Relaxed structures: Cu3Al with Ni on 9 of 18 Cu sites and Zn on 1 of 6 Al sites

The cell and atoms relaxed within their starting symmetry. The learned potential PET-MAD chose the sites of any additives.

The crystal (Al5Cu9Ni9Zn), relaxed in r2SCAN:
24
Lattice="5.95 0.0558 -0.0845 2.8014 5.9913 0.0599 0.3586 1.3715 7.7456" pbc="T T T"
Ni 5.354 1.435 0.126
Cu 6.384 5.714 0.48
Al 3.742 5.55 0.863
Ni 1.99 3.816 1.165
Cu 5.376 3.646 1.453
Al 3.535 1.927 1.768
Cu 0.981 1.75 2.099
Ni 7.919 6.105 2.396
Ni 5.373 5.852 2.758
Cu 3.563 4.178 3.079
Al 6.937 4.022 3.359
Ni 5.13 2.332 3.653
Ni 2.575 2.113 4.041
Al 3.562 6.431 4.347
Cu 6.938 6.24 4.661
Ni 5.115 4.561 4.979
Cu 2.606 4.314 5.377
Cu 6.725 2.691 5.592
Al 4.2 2.456 5.939
Cu 5.128 6.763 6.291
Ni 8.554 6.587 6.581
Zn 6.731 4.878 6.904
Cu 4.145 4.682 7.283
Ni 2.361 2.965 7.576
